Relaxed point defects in CdGa4P4S (R3m)

Each is one defect in a periodic cell, named by the atoms that it adds and removes. Nearby atoms may have rearranged, and its site needn't be the most stable one. Unless it was free, the lattice is the bulk crystal's, which may come from another functional.

S in place of one Ga atom (Cd7Ga27P28S8, charge +1), loosely relaxed in r2SCAN:
70
Lattice="-7.77 -6.729 0 1.9425 -10.0935 0 0 -2.243 16.1515" pbc="T T T"
P -5.847 -16.892 2.484
P -3.786 -13.429 2.472
P -5.831 -10.083 2.486
P -1.964 -10.093 2.488
P -3.9 -6.714 2.5
P -0.096 -6.703 2.49
P -1.91 -3.326 2.48
S -5.808 -14.588 3.278
Ga -3.893 -11.184 3.288
Ga -0.043 -11.204 3.305
Ga -5.804 -7.855 3.296
Ga -1.994 -7.882 3.295
Ga -3.826 -4.492 3.286
Ga 0.009 -4.449 3.284
P -3.888 -11.209 5.645
P -3.873 -4.479 5.647
P -0.009 -4.475 5.644
P -5.829 -14.588 5.702
P -0.015 -11.221 5.655
P -5.832 -7.861 5.651
P -1.958 -7.849 5.651
Ga -3.841 -15.726 6.407
Ga -5.828 -12.304 6.408
Ga -1.949 -12.341 6.429
Ga -3.882 -8.979 6.43
Ga -0.032 -8.995 6.417
Ga -1.933 -5.609 6.424
Ga 0 -2.243 6.424
P -3.889 -15.697 8.776
P -5.831 -12.344 8.776
P -1.945 -12.335 8.789
P -3.888 -8.972 8.788
P 0.001 -8.966 8.782
P -1.944 -5.606 8.785
P -0.004 -2.243 8.786
Ga -5.821 -16.826 9.546
Ga -3.879 -13.462 9.55
Ga -5.822 -10.1 9.544
Ga -3.879 -6.732 9.548
Ga -1.937 -10.095 9.55
Ga 0.003 -6.729 9.552
Ga -1.938 -3.367 9.552
P -5.829 -16.823 11.918
P -3.885 -13.457 11.92
P -5.825 -10.097 11.913
P -1.939 -10.091 11.919
P -3.886 -6.73 11.919
P 0.003 -6.729 11.923
P -1.939 -3.364 11.922
Ga -5.819 -14.585 12.66
Ga -1.934 -14.583 12.656
Ga -3.874 -11.217 12.658
Ga 0.007 -11.22 12.659
Ga -5.82 -7.857 12.651
Ga -1.935 -7.853 12.663
Ga 0.012 -4.489 12.66
S -5.829 -14.568 14.965
S -1.945 -14.582 14.957
S -3.882 -11.207 14.958
S -0.014 -11.214 14.963
S -5.813 -7.859 14.956
S -1.936 -7.842 14.965
S 0.001 -4.469 14.961
Cd -5.827 -19.039 16.116
Cd -3.893 -15.713 16.112
Cd -5.826 -12.321 16.133
Cd -1.954 -12.346 16.136
Cd -3.869 -8.974 16.148
Cd 0.009 -8.977 16.131
Cd -1.937 -5.598 16.13

S in place of one Ga atom (Cd7Ga27P28S8, charge +2, atomic moments summing to 0.5 μB), loosely relaxed in r2SCAN:
70
Lattice="-7.77 -6.729 0 1.9425 -10.0935 0 0 -2.243 16.1515" pbc="T T T"
P -5.817 -16.809 2.506
P -3.892 -13.48 2.507
P -5.861 -10.057 2.469
P -1.98 -10.126 2.476
P -3.859 -6.714 2.479
P -0.075 -6.711 2.475
P -1.938 -3.329 2.473
S -5.782 -14.594 3.282
Ga -3.938 -11.166 3.313
Ga -0.048 -11.205 3.322
Ga -1.975 -7.914 3.31
Ga -5.755 -7.842 3.319
Ga -3.829 -4.517 3.315
Ga 0.001 -4.445 3.302
P -0.013 -4.472 5.65
P -5.81 -14.59 5.686
P -3.886 -11.207 5.656
P -0.006 -11.222 5.661
P -5.823 -7.862 5.662
P -1.954 -7.848 5.657
P -3.87 -4.476 5.658
Ga -3.818 -15.736 6.428
Ga -5.828 -12.286 6.41
Ga -1.944 -12.338 6.439
Ga -3.875 -8.978 6.446
Ga -0.039 -9 6.419
Ga -1.93 -5.609 6.437
Ga 0.005 -2.241 6.44
P -3.895 -15.695 8.785
P -5.829 -12.353 8.772
P -1.942 -12.335 8.792
P -3.883 -8.973 8.795
P 0.015 -8.958 8.78
P -1.945 -5.606 8.79
P -0.001 -2.246 8.794
Ga -5.819 -10.105 9.54
Ga -1.928 -10.094 9.543
Ga -3.879 -6.732 9.546
Ga -5.821 -16.831 9.552
Ga -3.875 -13.46 9.552
Ga 0.002 -6.724 9.555
Ga -1.938 -3.369 9.556
P -5.829 -16.824 11.921
P -3.887 -13.457 11.918
P -5.825 -10.098 11.908
P -1.936 -10.086 11.911
P -3.886 -6.728 11.915
P 0.003 -6.722 11.924
P -1.946 -3.366 11.927
Ga -5.82 -14.583 12.648
Ga -3.872 -11.216 12.642
Ga 0.005 -11.22 12.648
Ga -5.818 -7.859 12.634
Ga -1.944 -14.587 12.656
Ga -1.932 -7.851 12.651
Ga 0.009 -4.48 12.658
S -3.879 -11.208 14.945
S -5.804 -7.87 14.947
S -5.831 -14.558 14.959
S -1.971 -14.598 14.969
S -0.02 -11.222 14.959
S -1.927 -7.837 14.959
S -0.007 -4.453 14.969
Cd -5.825 -19.017 16.1
Cd -3.926 -15.735 16.096
Cd -1.961 -12.354 16.116
Cd -5.825 -12.309 16.107
Cd -3.855 -8.979 16.119
Cd 0.015 -8.981 16.095
Cd -1.943 -5.596 16.111

P in place of one Cd atom (Cd6Ga28P29S7, charge +3), loosely relaxed in r2SCAN:
70
Lattice="-7.77 -6.729 0 1.9425 -10.0935 0 0 -2.243 16.1515" pbc="T T T"
Cd -5.7 -10.076 0.048
Cd -3.96 -13.387 0.056
Cd -1.99 -10.203 0.055
Cd -3.813 -6.759 0.07
Cd 0.009 -6.657 0.062
Cd -2.014 -3.393 0.07
P -5.841 -16.825 2.146
P -3.872 -13.444 2.52
P -5.845 -10.121 2.513
P -1.985 -10.077 2.516
P -3.87 -6.706 2.525
P -0.038 -6.719 2.522
P -1.951 -3.386 2.528
Ga -5.834 -14.512 3.201
Ga -0.069 -11.243 3.202
Ga -5.77 -7.888 3.197
Ga -3.897 -11.218 3.312
Ga -1.947 -7.854 3.312
Ga -3.888 -4.486 3.314
Ga -0.008 -4.488 3.312
P -5.838 -14.614 5.583
P 0.024 -11.184 5.587
P -5.867 -7.832 5.583
P -3.894 -11.211 5.656
P -1.958 -7.845 5.663
P -3.89 -4.479 5.661
P -0.008 -4.491 5.662
Ga -3.887 -15.704 6.387
Ga -5.826 -12.36 6.379
Ga -1.924 -12.323 6.377
Ga -3.902 -8.967 6.39
Ga -0.002 -8.964 6.4
Ga -1.946 -5.609 6.425
Ga 0 -2.245 6.387
P -3.89 -15.705 8.768
P -5.827 -12.355 8.763
P -1.925 -12.322 8.763
P -3.888 -8.972 8.783
P 0.003 -8.956 8.788
P -1.96 -5.616 8.806
P -0.003 -2.239 8.769
Ga -5.823 -16.824 9.509
Ga -3.864 -13.461 9.5
Ga -5.823 -10.109 9.487
Ga -1.918 -10.097 9.533
Ga -3.904 -6.746 9.546
Ga 0.005 -6.711 9.545
Ga -1.935 -3.369 9.509
P -5.828 -16.797 11.922
P -3.876 -13.452 11.89
P -5.806 -10.113 11.907
P -1.963 -3.379 11.925
P -1.916 -10.09 11.956
P -3.904 -6.753 11.967
P -0.002 -6.708 11.966
Ga 0.051 -11.245 12.59
Ga -5.866 -7.887 12.572
Ga 0.01 -4.441 12.589
Ga -1.967 -14.6 12.659
Ga -5.804 -14.549 12.656
Ga -3.845 -11.234 12.651
Ga -1.932 -7.852 12.675
S -1.978 -14.645 14.963
S -5.863 -14.527 14.96
S -3.807 -11.186 14.958
S -1.937 -7.841 14.98
S 0.245 -11.372 15.179
S -6.101 -8.012 15.176
S 0.007 -4.187 15.177
P -0.005 -2.246 16.012

P in place of one Cd atom (Cd6Ga28P29S7, charge +1), loosely relaxed in r2SCAN:
70
Lattice="-7.77 -6.729 0 1.9425 -10.0935 0 0 -2.243 16.1515" pbc="T T T"
Cd -5.785 -10.029 0.048
Cd 0.005 -6.761 0.009
Cd -3.806 -6.695 0.033
Cd -2.012 -10.167 0.05
Cd -1.971 -3.292 0.071
P -5.866 -16.945 2.411
P -3.904 -13.521 2.492
P -5.843 -10.147 2.525
P -1.967 -10.144 2.53
P -3.909 -6.77 2.515
P -0.024 -6.791 2.499
P -1.958 -3.418 2.543
Ga -5.842 -14.671 3.219
Ga -3.899 -11.284 3.281
Ga -0.023 -11.277 3.295
Ga -5.841 -7.911 3.265
Ga -1.961 -7.899 3.282
Ga -0.003 -4.55 3.277
Ga -3.9 -4.538 3.287
P -5.841 -14.62 5.606
P -3.9 -11.24 5.647
P -5.843 -7.864 5.635
P -1.953 -7.871 5.649
P -0.008 -4.507 5.643
P -0.013 -11.225 5.66
P -3.899 -4.499 5.655
Ga -3.892 -15.72 6.4
Ga -5.833 -12.377 6.387
Ga -1.947 -12.352 6.415
Ga -3.891 -8.994 6.398
Ga -0.001 -8.982 6.419
Ga -1.943 -5.628 6.396
Ga -0.002 -2.262 6.401
P -3.889 -15.696 8.776
P -5.827 -12.346 8.769
P -1.942 -12.332 8.791
P -3.885 -8.971 8.776
P -0.001 -8.954 8.802
P -1.94 -5.606 8.77
P -0.003 -2.238 8.78
Ga -5.822 -16.816 9.538
Ga -3.878 -13.459 9.542
Ga -5.821 -10.104 9.508
Ga -1.934 -10.088 9.545
Ga -3.876 -6.726 9.518
Ga -1.933 -3.371 9.522
Ga 0.008 -6.704 9.566
P -5.82 -16.791 11.922
P -3.88 -13.433 11.922
P -5.803 -10.071 11.894
P -1.933 -10.052 11.933
P -3.863 -6.7 11.896
P -1.951 -3.343 11.91
P 0.013 -6.657 11.98
Ga 0.014 -11.203 12.615
Ga -5.792 -7.83 12.587
Ga -1.942 -14.567 12.654
Ga -5.811 -14.549 12.679
Ga -3.858 -11.199 12.663
Ga -1.921 -7.811 12.677
Ga 0.019 -4.377 12.672
S -5.789 -7.896 14.898
S -1.97 -14.61 14.953
S -5.855 -14.516 14.983
S -0.012 -11.306 14.959
S -3.861 -11.173 14.968
S -1.889 -7.766 14.982
S 0.001 -4.107 15.147
P -5.822 -18.887 15.987
Cd -3.931 -15.726 16.148

P in place of one Cd atom (Cd6Ga28P29S7, charge +2, atomic moments summing to 0.5 μB), relaxed in r2SCAN:
70
Lattice="-7.77 -6.729 0 1.9425 -10.0935 0 0 -2.243 16.1515" pbc="T T T"
Cd -3.972 -13.417 0.054
Cd -1.95 -10.181 0.05
Cd -5.744 -10.044 0.05
Cd -3.873 -6.738 0.066
Cd 0.005 -6.712 0.056
Cd -1.975 -3.358 0.062
P -3.883 -13.458 2.528
P -5.835 -10.1 2.526
P -1.951 -10.091 2.525
P -3.889 -6.725 2.537
P -0.007 -6.735 2.53
P -1.943 -3.368 2.534
P -5.827 -16.827 2.658
Ga -5.819 -14.55 3.301
Ga -3.882 -11.22 3.292
Ga -0.029 -11.238 3.301
Ga -5.79 -7.88 3.306
Ga -1.937 -7.855 3.291
Ga -3.878 -4.49 3.296
Ga 0.003 -4.497 3.293
P -5.831 -14.58 5.662
P -3.892 -11.215 5.652
P -0.001 -11.21 5.663
P -5.831 -7.849 5.668
P -1.949 -7.85 5.65
P -3.886 -4.48 5.655
P -0.009 -4.491 5.655
Ga -3.874 -15.7 6.403
Ga -5.827 -12.338 6.403
Ga -1.943 -12.335 6.404
Ga -3.874 -8.979 6.406
Ga 0 -8.968 6.404
Ga -1.944 -5.616 6.409
Ga 0.005 -2.253 6.399
P -3.884 -15.699 8.776
P -5.83 -12.34 8.776
P -1.948 -12.331 8.778
P -3.877 -8.974 8.782
P -0.003 -8.96 8.78
P -1.952 -5.614 8.786
P -0.004 -2.241 8.772
Ga -5.823 -16.818 9.496
Ga -3.88 -13.462 9.525
Ga -5.816 -10.099 9.491
Ga -1.923 -10.097 9.534
Ga -3.888 -6.74 9.533
Ga 0.005 -6.72 9.533
Ga -1.944 -3.372 9.495
P -5.835 -16.792 11.889
P -3.888 -13.454 11.91
P -5.808 -10.105 11.884
P -1.933 -10.085 11.936
P -3.895 -6.739 11.938
P -0.012 -6.718 11.938
P -1.971 -3.38 11.887
Ga -5.858 -7.872 12.543
Ga 0.005 -4.452 12.545
Ga 0.031 -11.238 12.551
Ga -5.821 -14.556 12.658
Ga -1.963 -14.595 12.659
Ga -3.858 -11.226 12.655
Ga -1.938 -7.851 12.677
S -1.982 -14.644 14.969
S -5.876 -14.52 14.969
S 0.204 -11.355 14.968
S -3.813 -11.186 14.967
S -6.078 -7.985 14.976
S -1.947 -7.841 14.992
S 0.005 -4.217 14.975
P -0.01 -2.242 15.79

P in place of one Ga atom (Cd7Ga27P29S7, charge +1, atomic moments summing to 0.5 μB), loosely relaxed in r2SCAN:
70
Lattice="-7.77 -6.729 0 1.9425 -10.0935 0 0 -2.243 16.1515" pbc="T T T"
Cd -5.828 -16.757 0.005
P -3.887 -13.508 2.533
P -5.844 -10.062 2.485
P -1.978 -10.115 2.484
P -0.034 -6.765 2.513
P -3.891 -6.708 2.489
P -1.908 -3.327 2.482
P -5.839 -16.723 2.551
P -5.809 -14.556 3.283
Ga -3.917 -11.202 3.29
Ga -0.028 -11.19 3.301
Ga -1.991 -7.89 3.282
Ga -5.803 -7.821 3.298
Ga -3.82 -4.492 3.288
Ga 0.015 -4.471 3.279
P -5.815 -14.605 5.59
P -3.888 -11.216 5.648
P -1.952 -7.852 5.643
P -3.871 -4.482 5.646
P -0.006 -4.487 5.639
P -0.003 -11.22 5.653
P -5.831 -7.861 5.651
Ga -3.842 -15.725 6.402
Ga -5.825 -12.325 6.391
Ga -1.94 -12.343 6.422
Ga -3.878 -8.98 6.424
Ga -0.017 -8.989 6.401
Ga -1.931 -5.614 6.423
Ga 0.004 -2.253 6.422
P -3.891 -15.696 8.773
P -5.827 -12.354 8.761
P -1.942 -12.336 8.784
P -3.884 -8.976 8.783
P 0.011 -8.959 8.772
P -1.945 -5.608 8.785
P -0.002 -2.246 8.785
Ga -5.819 -16.827 9.546
Ga -3.876 -13.462 9.548
Ga -5.819 -10.108 9.536
Ga -1.928 -10.094 9.541
Ga -3.881 -6.734 9.544
Ga 0.005 -6.725 9.552
Ga -1.937 -3.369 9.553
P -5.83 -16.824 11.92
P -3.887 -13.458 11.919
P -5.826 -10.1 11.908
P -1.935 -10.089 11.912
P -3.886 -6.73 11.916
P 0.004 -6.722 11.927
P -1.945 -3.368 11.927
Ga -5.819 -7.86 12.646
Ga -5.82 -14.585 12.662
Ga -1.942 -14.588 12.666
Ga -3.871 -11.217 12.652
Ga 0.006 -11.222 12.659
Ga -1.932 -7.852 12.661
Ga 0.01 -4.48 12.674
S -5.831 -14.566 14.971
S -1.971 -14.603 14.972
S -3.882 -11.207 14.952
S -0.018 -11.217 14.966
S -5.815 -7.861 14.955
S -1.925 -7.84 14.965
S -0.004 -4.435 14.982
Cd -3.92 -15.731 16.148
Cd -1.959 -12.358 16.13
Cd -5.831 -12.312 16.129
Cd -3.862 -8.972 16.136
Cd 0.009 -8.982 16.143
Cd -1.937 -5.596 16.13

Cd in place of one S atom (Cd8Ga28P28S6, charge +2), relaxed in r2SCAN:
70
Lattice="-7.77 -6.729 0 1.9425 -10.0935 0 0 -2.243 16.1515" pbc="T T T"
Cd -1.93 -9.914 0.028
Cd -4.062 -6.813 0.007
Cd -1.873 -3.324 0.012
Cd 0.014 -0.133 0.013
Cd -3.394 -13.401 0.232
Cd -0.475 -6.685 0.263
P -5.835 -10.171 2.42
P -5.842 -16.874 2.492
P -1.947 -10.111 2.513
P -3.904 -6.764 2.499
P -1.945 -3.402 2.506
P -3.879 -13.489 2.61
P -0.022 -6.768 2.636
Ga -5.832 -7.917 3.226
Ga -5.824 -14.66 3.277
Ga -0.007 -11.256 3.273
Ga -3.894 -11.219 3.289
Ga -1.983 -7.901 3.33
Ga -3.853 -4.543 3.303
Ga 0.013 -4.494 3.302
P -5.832 -14.599 5.642
P -3.888 -11.217 5.648
P -0.006 -11.227 5.638
P -5.835 -7.882 5.609
P -1.966 -7.86 5.679
P -3.881 -4.503 5.655
P 0.001 -4.491 5.655
Ga -3.88 -15.732 6.377
Ga -5.819 -12.352 6.393
Ga -1.935 -12.349 6.394
Ga -3.898 -8.988 6.416
Ga -0.004 -8.99 6.394
Ga -1.933 -5.616 6.409
Ga 0.003 -2.253 6.398
P -3.877 -15.698 8.756
P -5.827 -12.331 8.773
P -1.923 -12.327 8.768
P -3.889 -8.966 8.787
P -0.012 -8.969 8.772
P -1.953 -5.592 8.78
P 0.006 -2.245 8.776
Ga -5.819 -16.816 9.463
Ga -3.863 -13.451 9.482
Ga -5.816 -10.093 9.538
Ga -1.943 -10.096 9.53
Ga -3.88 -6.727 9.528
Ga -0.002 -6.725 9.492
Ga -1.926 -3.358 9.542
P -5.826 -16.814 11.88
P -3.84 -13.417 11.879
P -5.831 -10.076 11.923
P -1.956 -10.085 11.919
P -3.875 -6.707 11.912
P -0.038 -6.695 11.895
P -1.926 -3.341 11.934
Ga -5.813 -14.504 12.354
Ga -1.914 -14.57 12.641
Ga -0.011 -11.194 12.638
Ga -1.946 -7.862 12.647
Ga -5.799 -7.835 12.628
Ga -3.889 -11.196 12.675
Ga 0.016 -4.47 12.684
Cd -5.825 -15.637 14.818
S -1.829 -14.405 14.948
S -4.001 -11.307 14.976
S 0.117 -11.046 14.971
S -2.112 -7.829 14.955
S -5.938 -7.679 14.958
S 0.146 -4.61 14.975
Cd -5.799 -12.877 16.034

Cd in place of one S atom (Cd8Ga28P28S6, charge -2), loosely relaxed in r2SCAN:
70
Lattice="-7.77 -6.729 0 1.9425 -10.0935 0 0 -2.243 16.1515" pbc="T T T"
Cd -5.959 -10.795 0.072
Cd -3.674 -12.938 0.21
Cd -0.244 -5.969 0.278
P -5.817 -16.854 2.451
P -5.804 -10.151 2.544
P -1.936 -10.123 2.478
P -3.891 -6.779 2.469
P -1.908 -3.415 2.493
P -0.035 -6.81 2.631
P -3.804 -13.505 2.654
Ga 0.02 -11.255 3.223
Ga -5.816 -7.907 3.24
Ga -5.799 -14.625 3.252
Ga -3.861 -11.249 3.324
Ga -1.965 -7.914 3.309
Ga -3.819 -4.554 3.293
Ga 0.04 -4.547 3.316
P -5.819 -14.618 5.635
P 0.014 -11.241 5.606
P -5.829 -7.881 5.621
P -3.862 -11.234 5.685
P -1.976 -7.896 5.677
P -3.843 -4.54 5.658
P 0.003 -4.528 5.67
Ga -3.863 -15.736 6.39
Ga -5.808 -12.377 6.408
Ga -1.902 -12.378 6.389
Ga 0 -9.006 6.394
Ga -1.92 -5.657 6.438
Ga 0.011 -2.29 6.374
Ga -3.898 -9.005 6.451
P -3.891 -15.727 8.741
P -1.919 -12.363 8.748
P 0.001 -2.307 8.717
P -5.829 -12.375 8.778
P -3.902 -8.99 8.808
P -0.016 -9.006 8.76
P -1.955 -5.636 8.785
Ga -5.825 -16.903 9.439
Ga -3.856 -13.485 9.516
Ga -0.012 -6.762 9.549
Ga -1.926 -3.389 9.545
Ga -5.827 -10.134 9.55
Ga -1.947 -10.133 9.55
Ga -3.899 -6.737 9.553
P -5.829 -16.861 11.739
P -3.89 -13.485 11.852
P -5.827 -10.107 11.911
P -1.971 -10.122 11.92
P -3.906 -6.71 11.905
P -0.03 -6.737 11.886
P -1.932 -3.351 11.915
Ga -5.835 -14.634 12.566
Ga 0.036 -11.182 12.64
Ga -5.849 -7.85 12.642
Ga -1.972 -7.87 12.643
Ga -1.936 -14.559 12.663
Ga -3.906 -11.277 12.686
Ga 0.008 -4.499 12.68
Cd -5.837 -15.445 14.893
S -1.674 -14.388 14.949
S 0.099 -10.834 14.95
S -2.294 -7.915 14.899
S -5.88 -7.629 14.935
S -4.074 -11.457 14.986
S 0.158 -4.448 14.951
Cd 1.915 -12.279 16.062
Cd -1.863 -12.081 16.1
Cd -4.174 -9.169 16.087
Cd -1.782 -5.658 16.097

Cd in place of one S atom (Cd8Ga28P28S6, charge +1, atomic moments summing to 0.5 μB), relaxed in r2SCAN:
70
Lattice="-7.77 -6.729 0 1.9425 -10.0935 0 0 -2.243 16.1515" pbc="T T T"
Cd -3.445 -13.347 0.253
Cd -0.37 -6.594 0.273
P -5.841 -16.86 2.478
P -5.839 -10.147 2.464
P -1.951 -10.102 2.498
P -3.91 -6.755 2.488
P -1.94 -3.396 2.498
P -3.87 -13.481 2.642
P -0.036 -6.763 2.665
Ga -5.835 -7.902 3.238
Ga -5.828 -14.647 3.28
Ga -3.894 -11.207 3.302
Ga -0.006 -11.245 3.258
Ga -1.992 -7.896 3.329
Ga -3.846 -4.537 3.306
Ga 0.013 -4.491 3.315
P -5.833 -14.603 5.646
P -0.003 -11.225 5.624
P -5.838 -7.875 5.618
P -3.883 -11.214 5.662
P -1.978 -7.864 5.681
P -3.873 -4.504 5.658
P -0.002 -4.496 5.662
Ga -3.874 -15.727 6.386
Ga -5.818 -12.355 6.398
Ga -1.926 -12.348 6.395
Ga -3.904 -8.987 6.435
Ga -0.012 -8.99 6.395
Ga -1.934 -5.62 6.421
Ga 0.001 -2.262 6.391
P 0.003 -2.269 8.749
P -3.875 -15.71 8.751
P -5.825 -12.342 8.771
P -1.921 -12.336 8.762
P -3.893 -8.976 8.798
P -0.015 -8.982 8.762
P -1.95 -5.61 8.783
Ga -5.82 -16.85 9.432
Ga -3.861 -13.462 9.487
Ga -5.822 -10.106 9.54
Ga -1.942 -10.106 9.539
Ga -3.88 -6.734 9.538
Ga 0.002 -6.74 9.508
Ga -1.924 -3.371 9.539
P -5.826 -16.841 11.781
P -3.864 -13.441 11.856
P -5.831 -10.093 11.922
P -1.954 -10.099 11.924
P -3.877 -6.713 11.916
P -0.011 -6.727 11.882
P -1.919 -3.361 11.929
Ga -5.802 -14.579 12.471
Ga -1.932 -14.563 12.629
Ga 0.021 -11.199 12.603
Ga -1.932 -7.86 12.639
Ga -5.828 -7.835 12.594
Ga -3.889 -11.228 12.671
Ga 0.021 -4.507 12.678
Cd -5.816 -15.53 14.87
S -1.843 -14.399 14.947
S 0.126 -10.999 14.943
S -5.95 -7.633 14.932
S -4.03 -11.319 14.982
S -2.099 -7.845 14.958
S 0.154 -4.605 14.982
Cd -5.822 -12.929 16.102
Cd -1.916 -12.122 16.147
Cd -4.08 -9.044 16.129
Cd -1.881 -5.57 16.141
Cd 0.01 -2.343 16.132

Cd in place of one S atom (Cd8Ga28P28S6, charge -1, atomic moments summing to 0.5 μB), loosely relaxed in r2SCAN:
70
Lattice="-7.77 -6.729 0 1.9425 -10.0935 0 0 -2.243 16.1515" pbc="T T T"
Cd -5.939 -10.773 0.041
Cd -3.628 -13.083 0.199
Cd -0.209 -6.105 0.315
P -5.829 -16.849 2.454
P -5.827 -10.137 2.525
P -1.949 -10.109 2.481
P -3.907 -6.769 2.473
P -1.918 -3.41 2.488
P -3.833 -13.492 2.635
P -0.053 -6.791 2.677
Ga 0.008 -11.246 3.223
Ga -5.832 -7.897 3.247
Ga -5.814 -14.627 3.259
Ga -3.882 -11.229 3.308
Ga -1.993 -7.907 3.324
Ga -3.832 -4.546 3.29
Ga 0.028 -4.525 3.335
P -5.825 -14.615 5.638
P 0.009 -11.234 5.599
P -5.836 -7.877 5.626
P -3.871 -11.227 5.672
P -1.985 -7.891 5.684
P -3.856 -4.521 5.653
P -0.004 -4.516 5.676
Ga -3.865 -15.732 6.389
Ga -5.812 -12.37 6.403
Ga -1.909 -12.36 6.386
Ga -0.008 -9.002 6.392
Ga -1.932 -5.648 6.431
Ga 0.004 -2.281 6.38
Ga -3.906 -9.004 6.452
P -3.882 -15.724 8.743
P -1.911 -12.357 8.746
P 0.006 -2.304 8.722
P -5.827 -12.371 8.774
P -3.899 -8.993 8.811
P -0.014 -9.006 8.757
P -1.954 -5.635 8.783
Ga -5.819 -16.898 9.425
Ga -3.85 -13.476 9.495
Ga -0.007 -6.763 9.537
Ga -1.921 -3.391 9.542
Ga -5.825 -10.133 9.552
Ga -1.943 -10.131 9.552
Ga -3.891 -6.743 9.552
P -5.816 -16.862 11.727
P -3.868 -13.472 11.835
P -5.826 -10.108 11.925
P -1.957 -10.122 11.931
P -0.003 -6.752 11.884
P -3.888 -6.72 11.917
P -1.914 -3.363 11.921
Ga -5.786 -14.636 12.535
Ga -1.927 -14.561 12.643
Ga 0.05 -11.191 12.626
Ga -1.94 -7.869 12.648
Ga -5.844 -7.845 12.631
Ga -3.897 -11.271 12.686
Ga 0.02 -4.525 12.68
Cd -5.862 -15.457 14.852
S -1.761 -14.363 14.947
S 0.124 -10.872 14.944
S -2.192 -7.894 14.941
S -5.901 -7.627 14.946
S -4.073 -11.413 14.993
S 0.137 -4.528 14.973
Cd -1.874 -12.049 16.114
Cd -4.133 -9.116 16.101
Cd -1.872 -5.615 16.104
Cd -0.017 -2.249 16.077

Cd in place of one P atom (Cd8Ga28P27S7, charge +1), relaxed in r2SCAN:
70
Lattice="-7.77 -6.729 0 1.9425 -10.0935 0 0 -2.243 16.1515" pbc="T T T"
Cd -3.875 -13.479 0.012
Cd -1.869 -10.132 0.006
Cd -1.952 -3.36 0.027
P -5.849 -10.187 2.44
P -3.755 -6.648 2.444
Cd -5.845 -16.808 2.507
P -3.967 -13.577 2.507
P -2.109 -10.092 2.505
P -0.081 -6.644 2.488
P -1.972 -3.21 2.524
Ga -5.569 -7.956 3.066
Ga -3.986 -11.321 3.298
Ga -1.946 -7.846 3.3
Ga -3.89 -4.44 3.294
Ga -0.076 -4.388 3.285
Ga -0.272 -11.106 3.441
Ga -6.008 -14.341 3.452
P -5.886 -7.81 5.497
P -0.039 -4.446 5.643
P -5.89 -14.536 5.747
P -3.941 -11.216 5.654
P -0.086 -11.189 5.746
P -1.981 -7.828 5.654
P -3.914 -4.462 5.652
Ga -3.905 -15.696 6.384
Ga -3.931 -8.957 6.373
Ga -1.962 -5.584 6.411
Ga -0.022 -2.206 6.384
Ga -5.875 -12.283 6.465
Ga -2.009 -12.337 6.468
Ga -0.062 -8.951 6.483
P -3.903 -15.705 8.76
P -5.845 -12.319 8.813
P -1.969 -12.337 8.817
P -3.905 -8.96 8.762
P -0.022 -8.966 8.825
P -1.947 -5.591 8.771
P -0.008 -2.231 8.761
Ga -5.832 -16.831 9.546
Ga -5.831 -10.079 9.548
Ga -3.88 -6.717 9.517
Ga -0.008 -6.723 9.548
Ga -1.942 -3.356 9.546
Ga -3.897 -13.471 9.552
Ga -1.954 -10.096 9.565
P -5.813 -16.841 11.917
P -3.873 -13.472 11.921
P -5.809 -10.097 11.913
P -3.845 -6.73 11.882
P 0.024 -6.747 11.901
P -1.924 -3.368 11.926
P -1.927 -10.101 11.95
Ga -5.798 -14.607 12.644
Ga -5.776 -7.85 12.598
Ga 0.027 -4.515 12.62
Ga -1.919 -14.596 12.654
Ga -3.864 -11.232 12.664
Ga 0.037 -11.237 12.705
Ga -1.907 -7.854 12.661
S -5.794 -14.655 14.938
S -5.632 -7.807 14.886
S 0.031 -4.63 14.913
S -1.933 -14.6 14.961
S -3.83 -11.251 14.968
S 0.151 -11.317 15.038
S -1.839 -7.837 14.959
Cd -7.422 -9.136 15.93
Cd -5.763 -12.427 16.097
Cd -3.747 -9.002 16.103
Cd 0.056 -9.04 16.141

Cd in place of one P atom (Cd8Ga28P27S7, charge +3), relaxed in r2SCAN:
70
Lattice="-7.77 -6.729 0 1.9425 -10.0935 0 0 -2.243 16.1515" pbc="T T T"
Cd -5.841 -16.791 2.445
P -3.852 -13.474 2.458
P -5.864 -10.144 2.471
P -1.986 -10.094 2.484
P -3.825 -6.705 2.471
P -0.011 -6.699 2.484
P -1.953 -3.405 2.473
Ga -3.924 -11.239 3.307
Ga -1.903 -7.86 3.332
Ga -3.891 -4.508 3.329
Ga -0.027 -4.455 3.344
Ga -5.816 -14.131 3.437
Ga -0.377 -11.44 3.431
Ga -5.438 -8.071 3.426
P -5.829 -14.573 5.692
P -3.897 -11.215 5.655
P -0.001 -11.203 5.685
P -5.847 -7.84 5.68
P -1.955 -7.839 5.669
P -3.881 -4.48 5.663
P -0.007 -4.492 5.673
Ga -3.858 -15.682 6.446
Ga -0.022 -8.951 6.447
Ga -1.942 -5.605 6.45
Ga -0.004 -2.273 6.445
Ga -5.825 -12.307 6.473
Ga -1.966 -12.348 6.455
Ga -3.864 -8.989 6.452
P -3.886 -15.699 8.793
P -5.83 -12.337 8.813
P -1.942 -12.331 8.798
P -3.891 -8.968 8.798
P -0.002 -8.973 8.792
P -1.945 -5.605 8.794
P -0.002 -2.238 8.793
Ga -5.82 -16.825 9.547
Ga -1.937 -10.093 9.547
Ga -3.877 -6.727 9.547
Ga -0.002 -6.735 9.545
Ga -3.877 -13.462 9.551
Ga -5.826 -10.094 9.554
Ga -1.933 -3.366 9.551
P -5.824 -16.824 11.918
P -3.88 -13.456 11.913
P -5.826 -10.093 11.923
P -1.953 -10.083 11.91
P -3.868 -6.718 11.91
P 0.006 -6.745 11.905
P -1.936 -3.359 11.923
Ga -5.811 -14.584 12.63
Ga -1.933 -14.576 12.635
Ga -3.876 -11.222 12.639
Ga -0.007 -11.205 12.617
Ga -1.93 -7.851 12.645
Ga -5.798 -7.843 12.612
Ga 0.01 -4.514 12.611
S -5.818 -14.574 14.939
S -1.939 -14.585 14.943
S -5.71 -7.802 14.944
S -0.006 -4.612 14.946
S -3.871 -11.23 14.951
S -0.09 -11.146 14.956
S -1.93 -7.859 14.951
Cd 0.01 -2.252 15.508
Cd -3.898 -15.66 16.103
Cd -1.96 -12.387 16.126
Cd -5.774 -12.35 16.116
Cd -3.823 -9.024 16.117
Cd 0.031 -8.906 16.129
Cd -2.002 -5.642 16.118
